Relaxed crystal structures

Bi3InTe6 (R-3m), relaxed in r2SCAN+rVV10:
{"group": "R-3m", "cell": {"a": 8.704, "c": 31.304}, "sites": [["In", "6c", 0, 0, 0.3958], ["Bi", "18h", 0.4995, 0.5005, 0.3989], ["Te", "3a", 0, 0, 0], ["Te", "9e", 0.5, 0, 0], ["Te", "6c", 0, 0, 0.2114], ["Te", "18h", 0.4936, 0.5064, 0.2164]]}
